Relaxed crystal structures

Hf3Co2Au3 (P-62m), relaxed in r2SCAN:
{"group": "P-62m", "cell": {"a": 7.003, "c": 3.176}, "sites": [["Hf", "3f", 0.4192, 0, 0], ["Co", "2d", "1/3", "2/3", 0.5], ["Au", "3g", 0.7657, 0, 0.5]]}

Hf3Co2Au3 (P4/mmm), relaxed in r2SCAN:
{"group": "P4/mmm", "cell": {"a": 3.282, "c": 12.834}, "sites": [["Hf", "1a", 0, 0, 0], ["Co", "2h", 0.5, 0.5, 0.1218], ["Hf", "2g", 0, 0, 0.2424], ["Au", "2h", 0.5, 0.5, 0.3679], ["Au", "1b", 0, 0, 0.5]]}

Hf5MnRu4 (P4/mmm), relaxed in r2SCAN:
{"group": "P4/mmm", "cell": {"a": 3.211, "c": 16.088}, "sites": [["Hf", "1a", 0, 0, 0], ["Hf", "2g", 0, 0, 0.2026], ["Hf", "2g", 0, 0, 0.4048], ["Mn", "1d", 0.5, 0.5, 0.5], ["Ru", "2h", 0.5, 0.5, 0.1003], ["Ru", "2h", 0.5, 0.5, 0.3004]]}

Ni2Co3O8 (C2/m), relaxed in r2SCAN:
{"group": "C2/m", "cell": {"a": 9.764, "b": 5.649, "c": 5.578, "beta": 125.69}, "sites": [["Ni", "2a", 0, 0, 0], ["Ni", "2b", 0, 0.5, 0], ["Co", "4e", 0.25, 0.25, 0], ["Co", "2c", 0, 0, 0.5], ["O", "4i", 0.2355, 0, 0.2025], ["O", "4i", 0.7558, 0, 0.2264], ["O", "8j", 0.4856, 0.2728, 0.2265]]}
